TiNb5Al2 (P-4m2)

TiNb5Al2 was built from TiMo5Al2 (P-4m2; itself a constructed crystal) by replacing Mo by Nb.

How was it computed?
Structure relaxed by r2SCAN in our DFT code. Relaxed separately: the hybrid HSE06 (our DFT code), PBEsol (our DFT code) and the machine-learned potential SevenNet-l3i5.

Computing times, on virtual CPUs of a shared AMD EPYC server
Method | k-points | One run
r2SCAN (our DFT code) | 7×7×7 | 51 s on 1 CPU
r2SCAN (VASP) | 7×7×7 | not given
PBEsol (our DFT code) | 7×7×7 | 27 s on 1 CPU
HSE06 (our DFT code) | 6×6×6 | 68 s on 4 CPUs
SevenNet-l3i5 | n/a | under 1 s on 1 CPU
One run is the wall time to compute the 8-atom cell from scratch, at fixed geometry with those k-points, plus any analysis of its bands, orbitals and charges, which differs between methods.

HSE06 tends to make a metal's bands too wide and its moments too large, so a GGA is often nearer to measurement. The density of states is a broadened average over interpolated bands, and can be 20% or more from the value at the Fermi level itself.

Where are the atoms?
data_TiNb5Al2
_symmetry_space_group_name_H-M 'P-4m2'
_symmetry_Int_Tables_number 115
_cell_length_a 5.157
_cell_length_b 5.157
_cell_length_c 5.202
_cell_angle_alpha 90
_cell_angle_beta 90
_cell_angle_gamma 90
loop_
_atom_site_label
_atom_site_fract_x
_atom_site_fract_y
_atom_site_fract_z
Al1 0 0.5 0.2487
Ti1 0 0 0
Nb1 0 0 0.5
Nb2 0.5 0.247 0.254

What does the calculation predict?
Method | Formation energy (eV/atom) | Volume per atom (Å³) | Bulk modulus (GPa) | Density of states at E_F (states/eV per atom)
r2SCAN | −0.231 | 17.29 | n/a | 1.43
HSE06 | −0.231 | 17.08 | n/a | 1.06
PBEsol | −0.193 | 16.89 | n/a | 1.50
SevenNet-l3i5 | −0.219 | 17.52 | 143 | n/a

It has no band gap in r2SCAN, and the states at the Fermi level are mainly Nb d. It has none in HSE06 either.

What is known of its stability?
At 0 K, PBEsol finds it unstable, with imaginary vibration at the zone centre (down to 80i cm⁻¹).